Relaxed surfaces of La2CoHfO6 (P21/c)

Miller indices refer to the conventional cell with roughly a = 8.1 Å, b = 5.7 Å, c = 5.8 Å, beta = 90.3°. A slab's termination, or an adsorbate's site, needn't be the most stable one. Unless it was free, the lattice is the bulk crystal's, which may come from another functional.

A (11-1) slab (12 Co, 12 Hf, 24 La and 72 O atoms), relaxed in r2SCAN+U with the first 54 atoms held:
120
Lattice="8.0366 0 0 0.4441 18.3822 0 0 0 26.4134" pbc="T T F"
O 1.605 2.937 10.933
O 5.845 12.128 10.933
O 0.051 0.413 11.412
O 1.836 5.93 11.409
O 4.291 9.604 11.412
O 6.077 15.121 11.409
Co 2.071 0.898 11.617
Co 6.089 0.898 11.617
Co 2.293 10.089 11.617
Co 6.311 10.089 11.617
O 4.091 1.384 11.822
O 6.546 5.057 11.826
O 0.295 10.575 11.822
O 2.75 14.248 11.826
O 6.778 8.05 12.302
O 2.981 17.242 12.302
La 4.438 3.504 12.766
La 0.641 12.695 12.766
La 0.317 3.551 12.86
O 4.252 6.67 12.888
La 4.558 12.742 12.86
O 0.455 15.861 12.888
O 2.008 8.397 12.995
O 6.248 17.588 12.995
O 6.552 2.102 13.259
O 2.756 11.293 13.259
Hf 2.244 6.392 13.413
Hf 6.262 6.392 13.413
Hf 2.466 15.583 13.413
Hf 6.485 15.583 13.413
O 1.732 1.491 13.568
O 5.973 10.682 13.568
O 2.48 4.387 13.832
O 6.721 13.578 13.832
O 0.237 6.114 13.939
O 4.477 15.306 13.939
La 7.967 0.042 13.967
La 4.171 9.233 13.967
La 3.847 0.089 14.061
La 8.087 9.28 14.061
O 5.747 4.734 14.525
O 1.951 13.925 14.525
O 4.193 2.21 15.004
O 5.979 7.727 15.001
O 0.397 11.401 15.004
O 2.182 16.918 15.001
Co 2.195 2.695 15.209
Co 6.213 2.695 15.209
Co 2.417 11.886 15.209
Co 6.435 11.886 15.209
O 0.197 3.18 15.415
O 2.652 6.854 15.418
O 4.437 12.372 15.415
O 6.892 16.045 15.418
O 0.231 8.506 8.018
O 4.475 17.691 8.023
Co 2.213 8.209 8.117
Co 6.46 17.386 8.11
Co 6.268 8.3 8.2
O 4.227 8.729 8.241
Co 2.445 17.461 8.176
O 0.442 17.925 8.24
O 2.319 3.008 8.381
O 6.567 12.208 8.381
O 2.438 6.41 8.835
O 6.691 15.601 8.828
La 4.103 1.622 9.147
La 0.367 1.732 9.174
La 0.305 10.831 9.157
La 4.606 10.918 9.159
O 5.979 6.593 9.253
O 2.176 15.783 9.259
O 6.232 2.737 9.381
O 2.441 11.927 9.39
O 0.117 4.838 9.482
O 4.358 14.037 9.473
O 2.301 0.279 9.714
Hf 2.156 4.571 9.663
O 6.522 9.493 9.705
Hf 6.394 13.764 9.668
Hf 6.198 4.703 9.869
Hf 2.404 13.892 9.873
O 1.93 8.989 10.006
O 6.182 18.181 10.002
O 4.166 4.432 10.327
La 0.208 7.363 10.331
O 0.373 13.614 10.326
La 4.434 16.572 10.32
La 3.976 7.435 10.434
La 8.215 16.63 10.443
O 6.79 0.682 15.852
O 3.001 9.871 15.853
La 0.694 5.367 16.39
La 4.93 14.557 16.389
O 0.323 8.588 16.491
O 4.561 17.776 16.494
La 4.482 5.258 16.567
La 0.682 14.449 16.567
O 2.693 3.721 16.878
Hf 6.334 8.03 16.94
O 6.93 12.911 16.878
Hf 2.536 17.225 16.94
O 5.836 3.263 17.191
Hf 2.401 8.106 17.163
O 2.038 12.452 17.188
Hf 6.637 17.298 17.162
O 6.717 6.161 17.355
O 4.397 7.739 17.389
O 2.911 15.354 17.356
O 0.597 16.941 17.385
O 1.911 0.808 17.537
La 4.124 1.717 17.496
O 6.149 9.996 17.533
La 0.332 10.906 17.496
La 7.781 1.833 17.6
La 3.989 11.028 17.599
O 1.836 6.461 17.993
O 6.076 15.649 17.989
O 6.053 0.545 18.409
O 2.26 9.736 18.409

A (11-1) slab (12 Co, 12 Hf, 24 La and 72 O atoms), relaxed in r2SCAN+U with the first 54 atoms held:
120
Lattice="8.0366 0 0 0.4441 18.3822 0 0 0 26.4134" pbc="T T F"
O 1.605 2.937 9.697
O 5.845 12.128 9.697
O 0.051 0.413 10.177
O 1.836 5.93 10.173
O 4.291 9.604 10.177
O 6.077 15.121 10.173
Co 2.071 0.898 10.382
Co 6.089 0.898 10.382
Co 2.293 10.089 10.382
Co 6.311 10.089 10.382
O 4.091 1.384 10.587
O 6.546 5.057 10.59
O 0.295 10.575 10.587
O 2.75 14.248 10.59
O 6.778 8.05 11.066
O 2.981 17.242 11.066
La 4.438 3.504 11.53
La 0.641 12.695 11.53
La 0.317 3.551 11.624
La 4.558 12.742 11.624
O 4.252 6.67 11.652
O 0.455 15.861 11.652
O 2.008 8.397 11.759
O 6.248 17.588 11.759
O 6.552 2.102 12.023
O 2.756 11.293 12.023
Hf 2.244 6.392 12.178
Hf 6.262 6.392 12.178
Hf 2.466 15.583 12.178
Hf 6.485 15.583 12.178
O 1.732 1.491 12.332
O 5.973 10.682 12.332
O 2.48 4.387 12.596
O 6.721 13.578 12.596
La 7.967 0.042 12.732
O 0.237 6.114 12.703
La 4.171 9.233 12.732
O 4.477 15.306 12.703
La 3.847 0.089 12.826
La 8.087 9.28 12.826
O 5.747 4.734 13.289
O 1.951 13.925 13.289
O 4.193 2.21 13.769
O 5.979 7.727 13.766
O 0.397 11.401 13.769
O 2.182 16.918 13.766
Co 2.195 2.695 13.974
Co 6.213 2.695 13.974
Co 2.417 11.886 13.974
Co 6.435 11.886 13.974
O 0.197 3.18 14.179
O 2.652 6.854 14.182
O 4.437 12.372 14.179
O 6.892 16.045 14.182
O 0.238 8.563 6.738
O 4.48 17.755 6.738
Co 2.227 8.189 6.815
Co 6.469 17.38 6.814
Co 6.219 8.254 6.89
O 4.229 8.778 6.944
Co 2.427 17.447 6.89
O 0.435 17.968 6.943
O 2.324 3.01 7.15
O 6.564 12.202 7.15
O 2.434 6.419 7.599
O 6.674 15.611 7.598
La 4.097 1.595 7.887
La 0.364 1.738 7.948
La 0.3 10.783 7.885
La 4.605 10.93 7.947
O 5.981 6.603 8.019
O 2.187 15.796 8.02
O 6.223 2.728 8.196
O 8.149 4.834 8.23
O 2.425 11.92 8.197
O 4.354 14.025 8.23
Hf 2.153 4.572 8.435
Hf 6.394 13.764 8.435
O 2.291 0.258 8.494
O 6.53 9.449 8.493
Hf 6.194 4.7 8.643
Hf 2.398 13.893 8.643
O 1.95 8.966 8.772
O 6.192 18.157 8.773
O 4.163 4.469 9.093
La 0.196 7.387 9.08
O 0.367 13.667 9.093
La 4.437 16.58 9.08
La 3.967 7.443 9.21
La 8.208 16.634 9.21
O 6.794 0.68 14.617
O 2.997 9.871 14.617
La 0.692 5.37 15.153
La 4.933 14.56 15.153
La 4.478 5.262 15.331
O 0.325 8.587 15.258
La 0.683 14.453 15.329
O 4.564 17.779 15.258
O 2.693 3.72 15.644
O 6.933 12.912 15.643
Hf 6.334 8.033 15.704
Hf 2.538 17.225 15.704
Hf 2.4 8.11 15.927
Hf 6.64 17.301 15.928
O 5.836 3.261 15.954
O 2.04 12.452 15.954
O 6.712 6.163 16.119
O 2.916 15.354 16.121
O 4.396 7.74 16.151
O 0.599 16.932 16.152
O 1.906 0.808 16.296
La 4.124 1.718 16.26
O 6.146 10 16.291
La 0.328 10.909 16.259
La 7.781 1.839 16.365
La 3.985 11.029 16.364
O 1.838 6.46 16.752
O 6.076 15.651 16.753
O 6.053 0.544 17.176
O 2.258 9.735 17.176

A (11-1) slab (12 Co, 12 Hf, 24 La and 72 O atoms), relaxed in r2SCAN+U with the first 38 atoms held:
120
Lattice="8.0366 0 0 0.4441 18.3822 0 0 0 26.4134" pbc="T T F"
O 0.238 8.563 6.738
O 4.48 17.755 6.738
Co 2.227 8.189 6.815
Co 6.469 17.38 6.814
Co 6.219 8.254 6.89
O 4.229 8.778 6.944
Co 2.427 17.447 6.89
O 0.435 17.968 6.943
O 2.324 3.01 7.15
O 6.564 12.202 7.15
O 2.434 6.419 7.599
O 6.674 15.611 7.598
La 4.097 1.595 7.887
La 0.364 1.738 7.948
La 0.3 10.783 7.885
La 4.605 10.93 7.947
O 5.981 6.603 8.019
O 2.187 15.796 8.02
O 6.223 2.728 8.196
O 8.149 4.834 8.23
O 2.425 11.92 8.197
O 4.354 14.025 8.23
Hf 2.153 4.572 8.435
Hf 6.394 13.764 8.435
O 2.291 0.258 8.494
O 6.53 9.449 8.493
Hf 6.194 4.7 8.643
Hf 2.398 13.893 8.643
O 1.95 8.966 8.772
O 6.192 18.157 8.773
O 4.163 4.469 9.093
La 0.196 7.387 9.08
O 0.367 13.667 9.093
La 4.437 16.58 9.08
La 3.967 7.443 9.21
La 8.208 16.634 9.21
O 1.605 2.937 9.697
O 5.845 12.128 9.697
O 0.027 0.499 10.173
O 1.841 5.852 10.211
O 4.266 9.69 10.173
O 6.081 15.043 10.212
Co 2.073 0.907 10.386
Co 6.065 0.894 10.369
Co 2.268 10.085 10.368
Co 6.313 10.098 10.385
O 4.112 1.42 10.481
O 0.316 10.611 10.48
O 6.493 4.975 10.608
O 2.696 14.166 10.609
O 6.851 7.98 10.989
O 3.055 17.172 10.99
La 4.399 3.543 11.482
La 0.603 12.735 11.481
La 0.401 3.572 11.598
O 4.28 6.708 11.626
La 4.642 12.764 11.598
O 0.484 15.9 11.627
O 2.014 8.383 11.66
O 6.255 17.574 11.662
O 6.521 2.187 11.944
O 2.724 11.378 11.943
Hf 2.265 6.39 12.161
Hf 6.277 6.395 12.185
Hf 2.481 15.586 12.186
Hf 6.505 15.582 12.162
O 1.777 1.501 12.355
O 6.017 10.692 12.354
O 2.493 4.386 12.614
O 6.734 13.577 12.613
La 7.937 0.049 12.661
La 3.907 0.062 12.746
O 0.23 6.081 12.708
La 4.14 9.24 12.661
La 8.147 9.253 12.745
O 4.471 15.272 12.708
O 5.635 4.8 13.324
O 1.839 13.991 13.324
O 6.093 7.92 13.644
O 2.297 17.111 13.645
O 4.196 2.158 13.756
O 0.399 11.349 13.756
Co 6.216 2.764 13.943
Co 2.42 11.956 13.942
Co 2.269 2.777 13.953
Co 6.509 11.968 13.953
O 2.613 6.892 14.106
O 6.853 16.083 14.107
O 0.255 3.123 14.23
O 4.495 12.315 14.229
O 6.765 0.7 14.547
O 2.969 9.891 14.547
La 0.702 5.365 15.155
O 0.369 8.582 15.222
La 4.943 14.556 15.155
O 4.609 17.773 15.223
La 4.465 5.295 15.411
La 0.669 14.486 15.411
Hf 6.378 8.091 15.625
Hf 2.582 17.282 15.626
O 2.726 3.729 15.659
O 6.966 12.92 15.658
O 5.879 3.291 15.938
Hf 2.409 8.138 15.861
O 2.083 12.482 15.938
Hf 6.649 17.329 15.861
O 4.423 7.808 15.997
O 0.626 17 15.998
O 6.729 6.22 16.07
O 2.933 15.411 16.071
La 4.176 1.722 16.22
La 0.38 10.913 16.219
La 7.839 1.816 16.305
La 4.043 11.007 16.304
O 1.974 0.792 16.367
O 6.215 9.983 16.366
O 1.971 6.431 16.682
O 6.211 15.622 16.682
O 6.094 0.536 17.135
O 2.298 9.727 17.134

A (11-1) slab with OH added as an adsorbate (12 Co, 1 H, 12 Hf, 24 La and 73 O atoms, net moment 1 μB), relaxed in r2SCAN+U with the first 34 atoms held:
122
Lattice="8.0366 0 0 0.4441 18.3822 0 0 0 26.4134" pbc="T T F"
O 6.053 0.544 6.738
O 2.258 9.735 6.738
O 1.838 6.46 7.161
O 6.076 15.651 7.16
La 7.781 1.839 7.549
La 3.985 11.029 7.549
O 1.906 0.808 7.617
O 6.146 10 7.622
La 4.124 1.718 7.654
La 0.328 10.909 7.654
O 6.712 6.163 7.794
O 4.396 7.74 7.762
O 2.916 15.354 7.793
O 0.599 16.932 7.762
O 5.836 3.261 7.959
Hf 2.4 8.11 7.986
O 2.04 12.452 7.959
Hf 6.64 17.301 7.986
Hf 6.334 8.033 8.21
Hf 2.538 17.225 8.209
O 2.693 3.72 8.27
O 6.933 12.912 8.27
La 4.478 5.262 8.582
La 0.683 14.453 8.584
O 0.325 8.587 8.656
O 4.564 17.779 8.656
La 0.692 5.37 8.761
La 4.933 14.56 8.761
O 6.794 0.68 9.296
O 2.997 9.871 9.296
O 0.197 3.18 9.734
O 2.652 6.854 9.731
O 4.437 12.372 9.734
O 6.892 16.045 9.731
Co 2.235 2.748 9.938
Co 6.474 11.938 9.937
Co 6.195 2.73 9.957
Co 2.397 11.921 9.957
O 4.185 2.137 10.132
O 0.388 11.324 10.131
O 6.041 7.848 10.192
O 2.243 17.032 10.193
O 5.638 4.774 10.606
O 1.837 13.956 10.61
La 3.871 0.022 11.092
La 8.111 9.207 11.086
La 7.934 0.049 11.197
O 2.486 4.397 11.241
O 0.222 6.133 11.186
La 4.14 9.238 11.197
O 6.728 13.583 11.248
O 4.463 15.303 11.188
O 1.783 1.459 11.499
O 6.026 10.653 11.501
Hf 2.272 6.396 11.713
Hf 6.257 6.385 11.73
Hf 2.46 15.573 11.732
Hf 6.51 15.585 11.713
O 6.496 2.163 11.947
O 2.689 11.352 11.952
O 2 8.394 12.177
O 6.243 17.58 12.175
La 0.363 3.594 12.257
O 4.272 6.744 12.251
La 4.602 12.779 12.259
O 0.474 15.929 12.262
La 4.352 3.508 12.414
La 0.554 12.693 12.411
O 6.819 7.989 12.911
O 3.04 17.162 12.905
O 6.45 4.947 13.279
O 2.644 14.133 13.288
O 4.122 1.388 13.441
Co 6.045 0.85 13.484
Co 2.079 0.91 13.486
Co 2.25 10.03 13.485
Co 6.31 10.09 13.49
O 0.313 10.564 13.47
O 1.85 5.856 13.64
O 6.093 15.048 13.645
O 0.015 0.529 13.711
O 4.263 9.729 13.703
O 1.697 2.955 14.04
O 5.929 12.126 14.054
La 4.059 7.501 14.7
La 8.256 16.698 14.698
O 4.168 4.433 14.802
La 0.231 7.353 14.825
O 0.366 13.591 14.81
La 4.461 16.56 14.832
O 6.227 18.145 15.136
O 2.012 8.985 15.155
Hf 6.181 4.692 15.27
Hf 2.375 13.877 15.279
O 2.248 0.25 15.385
Hf 2.17 4.56 15.393
Hf 6.4 13.754 15.397
O 0.127 4.793 15.535
O 6.433 9.403 15.458
O 4.358 13.982 15.539
O 6.01 6.608 15.821
La 0.334 1.761 15.914
O 6.198 2.779 15.924
La 4.556 10.954 15.928
O 2.195 15.775 15.889
La 4.099 1.595 16.006
La 0.299 10.82 15.988
O 2.395 11.989 15.978
O 2.422 6.416 16.225
O 6.666 15.604 16.228
O 2.276 2.991 16.671
O 6.503 12.187 16.676
O 4.247 8.757 16.872
O 8.469 17.966 16.933
Co 2.235 8.176 17.041
Co 6.277 8.368 17.038
O 0.226 8.58 17.04
Co 2.437 17.463 16.998
Co 6.479 17.371 17.071
O 4.48 17.732 17.136
O 6.127 7.833 18.718
H 5.205 7.582 18.854

A (11-1) slab with OH added as an adsorbate (12 Co, 1 H, 12 Hf, 24 La and 73 O atoms, net moment 1 μB), relaxed in r2SCAN+U with the first 34 atoms held:
122
Lattice="8.0366 0 0 0.4441 18.3822 0 0 0 26.4134" pbc="T T F"
O 6.053 0.544 6.738
O 2.258 9.735 6.738
O 1.838 6.46 7.161
O 6.076 15.651 7.16
La 7.781 1.839 7.549
La 3.985 11.029 7.549
O 1.906 0.808 7.617
O 6.146 10 7.622
La 4.124 1.718 7.654
La 0.328 10.909 7.654
O 6.712 6.163 7.794
O 4.396 7.74 7.762
O 2.916 15.354 7.793
O 0.599 16.932 7.762
O 5.836 3.261 7.959
Hf 2.4 8.11 7.986
O 2.04 12.452 7.959
Hf 6.64 17.301 7.986
Hf 6.334 8.033 8.21
Hf 2.538 17.225 8.209
O 2.693 3.72 8.27
O 6.933 12.912 8.27
La 4.478 5.262 8.582
La 0.683 14.453 8.584
O 0.325 8.587 8.656
O 4.564 17.779 8.656
La 0.692 5.37 8.761
La 4.933 14.56 8.761
O 6.794 0.68 9.296
O 2.997 9.871 9.296
O 0.197 3.18 9.734
O 2.652 6.854 9.731
O 4.437 12.372 9.734
O 6.892 16.045 9.731
Co 2.237 2.741 9.934
Co 6.468 11.937 9.936
Co 6.199 2.733 9.963
Co 2.403 11.921 9.958
O 4.194 2.135 10.133
O 0.386 11.329 10.132
O 6.024 7.852 10.19
O 2.242 17.035 10.192
O 5.627 4.778 10.621
O 1.844 13.959 10.607
La 3.88 0.021 11.089
La 8.094 9.216 11.085
La 7.941 0.059 11.197
O 2.497 4.396 11.211
O 0.209 6.152 11.181
La 4.131 9.244 11.211
O 6.728 13.584 11.242
O 4.468 15.317 11.179
O 1.792 1.455 11.49
O 6.005 10.658 11.507
Hf 2.286 6.392 11.7
Hf 6.24 6.389 11.727
Hf 2.47 15.577 11.726
Hf 6.514 15.587 11.712
O 6.505 2.185 11.961
O 2.701 11.349 11.952
O 1.966 8.372 12.182
O 6.254 17.58 12.18
La 0.388 3.614 12.271
O 4.259 6.752 12.282
La 4.622 12.774 12.277
O 0.479 15.918 12.268
La 4.349 3.504 12.424
La 0.562 12.706 12.398
O 6.782 8.014 12.906
O 3.042 17.164 12.905
O 6.482 5.003 13.314
O 2.674 14.141 13.286
O 4.137 1.379 13.434
O 0.29 10.582 13.425
Co 2.095 0.898 13.481
Co 6.057 0.854 13.484
Co 2.241 10.034 13.47
Co 6.298 10.085 13.522
O 1.767 5.737 13.572
O 6.067 15.022 13.634
O 0.025 0.539 13.712
O 4.254 9.737 13.742
O 1.763 2.93 14.016
O 5.948 12.111 14.077
La 0.28 7.294 14.671
La 8.282 16.711 14.699
O 4.198 4.466 14.801
La 4.121 7.587 14.798
O 0.378 13.6 14.794
La 4.473 16.552 14.828
O 1.869 8.915 15.038
O 6.235 18.139 15.131
Hf 6.204 4.688 15.301
Hf 2.39 13.869 15.266
O 2.25 0.236 15.382
Hf 2.197 4.539 15.366
Hf 6.419 13.755 15.398
O 0.146 4.678 15.541
O 6.42 9.359 15.512
O 4.37 13.948 15.575
La 0.349 1.775 15.907
O 6.191 2.772 15.923
O 6.112 6.604 15.946
La 0.298 10.814 15.926
O 2.39 11.959 15.912
O 2.211 15.767 15.884
La 4.108 1.572 16.009
La 4.582 10.985 16.015
O 2.394 6.418 16.137
O 6.68 15.609 16.213
O 2.307 2.982 16.66
O 6.566 12.206 16.692
O 3.94 8.905 16.853
O 0.441 17.971 16.929
Co 2.176 8.172 17.003
Co 2.444 17.457 16.998
Co 6.543 8.213 17.123
Co 6.491 17.369 17.066
O 4.489 17.72 17.133
O 0.303 8.581 17.165
H 4.837 8.346 18.553
O 5.761 8.097 18.719

A (11-1) slab with OH added as an adsorbate (12 Co, 1 H, 12 Hf, 24 La and 73 O atoms, net moment 3 μB), relaxed in r2SCAN+U with the first 34 atoms held:
122
Lattice="8.0366 0 0 0.4441 18.3822 0 0 0 26.4134" pbc="T T F"
O 6.053 0.544 6.738
O 2.258 9.735 6.738
O 1.838 6.46 7.161
O 6.076 15.651 7.16
La 7.781 1.839 7.549
La 3.985 11.029 7.549
O 1.906 0.808 7.617
O 6.146 10 7.622
La 4.124 1.718 7.654
La 0.328 10.909 7.654
O 6.712 6.163 7.794
O 4.396 7.74 7.762
O 2.916 15.354 7.793
O 0.599 16.932 7.762
O 5.836 3.261 7.959
Hf 2.4 8.11 7.986
O 2.04 12.452 7.959
Hf 6.64 17.301 7.986
Hf 6.334 8.033 8.21
Hf 2.538 17.225 8.209
O 2.693 3.72 8.27
O 6.933 12.912 8.27
La 4.478 5.262 8.582
La 0.683 14.453 8.584
O 0.325 8.587 8.656
O 4.564 17.779 8.656
La 0.692 5.37 8.761
La 4.933 14.56 8.761
O 6.794 0.68 9.296
O 2.997 9.871 9.296
O 0.197 3.18 9.734
O 2.652 6.854 9.731
O 4.437 12.372 9.734
O 6.892 16.045 9.731
Co 2.234 2.745 9.937
Co 6.478 11.945 9.945
Co 6.195 2.722 9.957
Co 2.397 11.928 9.964
O 4.185 2.135 10.133
O 0.387 11.32 10.135
O 6.034 7.854 10.191
O 2.239 17.032 10.192
O 5.644 4.76 10.607
O 1.834 13.951 10.616
La 3.868 0.013 11.088
La 8.115 9.221 11.107
La 7.938 0.043 11.199
O 2.481 4.399 11.236
O 0.218 6.139 11.18
La 4.132 9.267 11.205
O 4.46 15.322 11.159
O 6.735 13.585 11.254
O 1.782 1.465 11.5
O 6.028 10.652 11.52
Hf 2.265 6.4 11.706
Hf 6.254 6.383 11.706
Hf 2.464 15.566 11.733
Hf 6.511 15.589 11.706
O 6.497 2.17 11.954
O 2.705 11.345 11.959
La 0.359 3.597 12.248
O 4.266 6.731 12.229
O 2.008 8.394 12.212
O 6.245 17.587 12.163
La 4.613 12.793 12.274
O 0.473 15.93 12.264
La 4.347 3.501 12.406
La 0.556 12.689 12.442
O 6.776 7.973 12.911
O 3.035 17.163 12.904
O 6.45 4.981 13.302
O 2.691 14.137 13.292
O 4.12 1.387 13.438
Co 6.048 0.841 13.48
Co 2.08 0.901 13.483
Co 2.259 10.076 13.542
Co 6.344 10.133 13.515
O 0.353 10.565 13.463
O 1.84 5.843 13.63
O 6.005 15.052 13.61
O 0.023 0.522 13.711
O 4.24 9.75 13.765
O 1.693 2.959 14.038
O 5.977 12.158 14.036
La 4.098 7.502 14.611
O 0.386 13.818 14.736
La 8.302 16.668 14.715
O 4.171 4.415 14.798
La 8.198 7.333 14.789
La 4.468 16.561 14.832
O 6.23 18.172 15.141
O 1.971 8.905 15.159
Hf 6.175 4.675 15.293
Hf 2.396 13.843 15.283
Hf 6.429 13.789 15.346
O 2.25 0.239 15.384
Hf 2.164 4.547 15.37
O 6.511 9.409 15.383
O 0.124 4.808 15.546
O 4.373 13.916 15.577
La 0.334 1.735 15.908
O 5.993 6.576 15.929
O 2.358 11.929 15.922
O 2.249 15.76 15.913
La 4.099 1.59 16.002
O 6.204 2.785 15.963
La 4.663 10.965 16.036
O 2.48 6.409 16.206
O 6.638 15.649 16.19
La 8.268 10.686 16.269
O 6.621 12.29 16.639
O 2.264 2.99 16.663
Co 2.257 8.145 16.832
O 4.056 8.677 16.803
O 0.45 17.955 16.945
Co 2.458 17.453 17.011
Co 6.115 8.249 17.06
O 0.452 8.315 17.085
Co 6.483 17.398 17.065
O 4.488 17.763 17.158
O 6.306 9.921 18.003
H 6.16 9.982 18.949

A (11-1) slab with OH added as an adsorbate (12 Co, 1 H, 12 Hf, 24 La and 73 O atoms, net moment 1 μB), relaxed in r2SCAN+U with the first 34 atoms held:
122
Lattice="8.0366 0 0 0.4441 18.3822 0 0 0 26.4134" pbc="T T F"
O 6.053 0.544 6.738
O 2.258 9.735 6.738
O 1.838 6.46 7.161
O 6.076 15.651 7.16
La 7.781 1.839 7.549
La 3.985 11.029 7.549
O 1.906 0.808 7.617
O 6.146 10 7.622
La 4.124 1.718 7.654
La 0.328 10.909 7.654
O 6.712 6.163 7.794
O 4.396 7.74 7.762
O 2.916 15.354 7.793
O 0.599 16.932 7.762
O 5.836 3.261 7.959
Hf 2.4 8.11 7.986
O 2.04 12.452 7.959
Hf 6.64 17.301 7.986
Hf 6.334 8.033 8.21
Hf 2.538 17.225 8.209
O 2.693 3.72 8.27
O 6.933 12.912 8.27
La 4.478 5.262 8.582
La 0.683 14.453 8.584
O 0.325 8.587 8.656
O 4.564 17.779 8.656
La 0.692 5.37 8.761
La 4.933 14.56 8.761
O 6.794 0.68 9.296
O 2.997 9.871 9.296
O 0.197 3.18 9.734
O 2.652 6.854 9.731
O 4.437 12.372 9.734
O 6.892 16.045 9.731
Co 2.234 2.746 9.939
Co 6.476 11.946 9.946
Co 6.192 2.721 9.955
Co 2.401 11.928 9.965
O 4.184 2.135 10.133
O 0.388 11.327 10.134
O 6.035 7.852 10.194
O 2.239 17.034 10.192
O 5.644 4.76 10.611
O 1.84 13.955 10.616
La 3.867 0.014 11.088
La 8.108 9.234 11.111
La 7.938 0.038 11.199
O 2.478 4.396 11.245
O 0.217 6.123 11.191
La 4.129 9.271 11.21
O 4.461 15.329 11.155
O 6.736 13.585 11.253
O 1.778 1.464 11.499
O 6.015 10.66 11.526
Hf 2.259 6.399 11.697
Hf 6.248 6.387 11.713
Hf 2.469 15.568 11.734
Hf 6.511 15.587 11.706
O 6.492 2.167 11.952
O 2.712 11.349 11.965
La 0.345 3.595 12.245
O 4.263 6.732 12.232
O 2.011 8.393 12.185
O 6.24 17.583 12.174
La 4.62 12.789 12.28
O 0.473 15.929 12.265
La 4.347 3.507 12.411
La 0.566 12.693 12.438
O 6.797 7.969 12.915
O 3.035 17.167 12.905
O 6.433 4.984 13.314
O 2.703 14.145 13.297
O 4.115 1.395 13.443
O 0.32 10.574 13.411
Co 6.043 0.842 13.477
Co 2.074 0.909 13.483
Co 2.236 10.056 13.533
Co 6.335 10.118 13.533
O 1.868 5.877 13.646
O 5.994 15.035 13.605
O 0.019 0.515 13.705
O 4.25 9.728 13.792
O 1.655 2.96 14.045
O 5.948 12.142 14.071
La 4 7.482 14.606
O 0.391 13.819 14.737
La 8.313 16.675 14.714
O 4.154 4.398 14.811
La 8.203 7.333 14.779
La 4.477 16.572 14.827
O 1.899 8.882 15.099
O 6.232 18.195 15.148
Hf 6.154 4.698 15.309
Hf 6.434 13.792 15.349
Hf 2.403 13.854 15.285
O 2.249 0.245 15.384
Hf 2.146 4.546 15.389
O 6.562 9.38 15.423
O 8.145 4.85 15.544
O 4.377 13.915 15.603
La 0.317 1.73 15.908
O 2.366 11.941 15.936
O 2.256 15.769 15.909
La 4.094 1.605 16.001
O 6.2 2.814 15.987
O 5.945 6.601 15.953
La 4.662 11 16.057
O 2.464 6.384 16.231
O 6.637 15.662 16.175
La 0.266 10.707 16.292
O 2.24 2.984 16.672
O 6.653 12.306 16.651
O 3.979 8.736 16.83
O 0.451 17.954 16.945
Co 2.254 8.143 16.967
Co 6.05 8.298 17.009
Co 2.466 17.462 17.01
Co 6.483 17.404 17.064
O 4.491 17.77 17.157
O 0.549 8.473 17.301
O 6.174 9.958 18.001
H 6.289 9.967 18.951

A (11-1) slab with OH added as an adsorbate (12 Co, 1 H, 12 Hf, 24 La and 73 O atoms, net moment 1 μB), relaxed in r2SCAN+U with the first 34 atoms held:
122
Lattice="8.0366 0 0 0.4441 18.3822 0 0 0 26.4134" pbc="T T F"
O 6.053 0.544 6.738
O 2.258 9.735 6.738
O 1.838 6.46 7.161
O 6.076 15.651 7.16
La 7.781 1.839 7.549
La 3.985 11.029 7.549
O 1.906 0.808 7.617
O 6.146 10 7.622
La 4.124 1.718 7.654
La 0.328 10.909 7.654
O 6.712 6.163 7.794
O 4.396 7.74 7.762
O 2.916 15.354 7.793
O 0.599 16.932 7.762
O 5.836 3.261 7.959
Hf 2.4 8.11 7.986
O 2.04 12.452 7.959
Hf 6.64 17.301 7.986
Hf 6.334 8.033 8.21
Hf 2.538 17.225 8.209
O 2.693 3.72 8.27
O 6.933 12.912 8.27
La 4.478 5.262 8.582
La 0.683 14.453 8.584
O 0.325 8.587 8.656
O 4.564 17.779 8.656
La 0.692 5.37 8.761
La 4.933 14.56 8.761
O 6.794 0.68 9.296
O 2.997 9.871 9.296
O 0.197 3.18 9.734
O 2.652 6.854 9.731
O 4.437 12.372 9.734
O 6.892 16.045 9.731
Co 2.236 2.739 9.932
Co 6.465 11.939 9.939
Co 6.197 2.734 9.961
Co 2.412 11.915 9.959
O 4.193 2.134 10.131
O 0.385 11.331 10.137
O 6.02 7.857 10.19
O 2.247 17.029 10.193
O 5.63 4.77 10.619
O 1.858 13.956 10.604
La 3.882 0.02 11.086
La 8.097 9.223 11.098
La 7.944 0.056 11.189
O 2.488 4.392 11.209
O 0.203 6.152 11.166
La 4.118 9.239 11.224
O 6.728 13.58 11.246
O 4.474 15.316 11.19
O 1.792 1.449 11.482
O 5.992 10.66 11.525
Hf 2.269 6.389 11.697
Hf 6.237 6.391 11.719
Hf 2.48 15.572 11.73
Hf 6.52 15.584 11.709
O 6.497 2.187 11.957
O 2.721 11.324 11.956
O 1.958 8.362 12.229
O 6.258 17.579 12.178
La 0.375 3.615 12.263
O 4.25 6.731 12.26
La 4.629 12.757 12.296
O 0.489 15.913 12.261
La 4.341 3.508 12.416
La 0.582 12.715 12.384
O 6.774 8.017 12.89
O 3.04 17.163 12.905
O 6.475 5.014 13.319
O 2.67 14.13 13.295
O 4.132 1.378 13.433
O 0.309 10.613 13.407
Co 2.091 0.897 13.473
Co 6.05 0.858 13.474
Co 2.254 10.028 13.525
Co 6.286 10.094 13.53
O 1.739 5.729 13.563
O 6.118 15.036 13.636
O 0.02 0.553 13.701
O 4.241 9.685 13.789
O 1.762 2.921 14.001
O 5.914 12.108 14.123
La 0.247 7.313 14.684
La 8.29 16.73 14.68
O 4.184 4.492 14.789
La 4.094 7.51 14.764
O 0.405 13.478 14.834
La 4.473 16.563 14.826
O 1.768 8.987 15.149
O 6.243 18.158 15.134
Hf 2.174 4.519 15.346
Hf 6.188 4.695 15.31
Hf 2.42 13.866 15.288
O 2.232 0.229 15.375
Hf 6.411 13.781 15.399
O 0.126 4.635 15.545
O 6.548 9.401 15.454
O 4.388 14.088 15.572
La 0.326 1.78 15.898
La 0.31 10.971 15.882
O 2.178 15.766 15.883
La 4.095 1.561 16.007
O 6.155 2.788 15.951
O 6.082 6.619 15.959
O 2.486 11.984 16.009
O 2.366 6.391 16.1
La 4.662 10.88 16.192
O 6.736 15.63 16.209
O 2.295 2.973 16.656
O 6.58 12.285 16.71
O 3.984 8.689 16.824
O 0.441 17.997 16.945
Co 2.162 8.105 17.008
Co 2.43 17.454 16.994
Co 6.525 8.309 17.092
Co 6.504 17.38 17.061
O 4.486 17.716 17.123
O 0.243 8.158 17.274
O 6.032 9.806 18.149
H 5.48 9.54 18.892
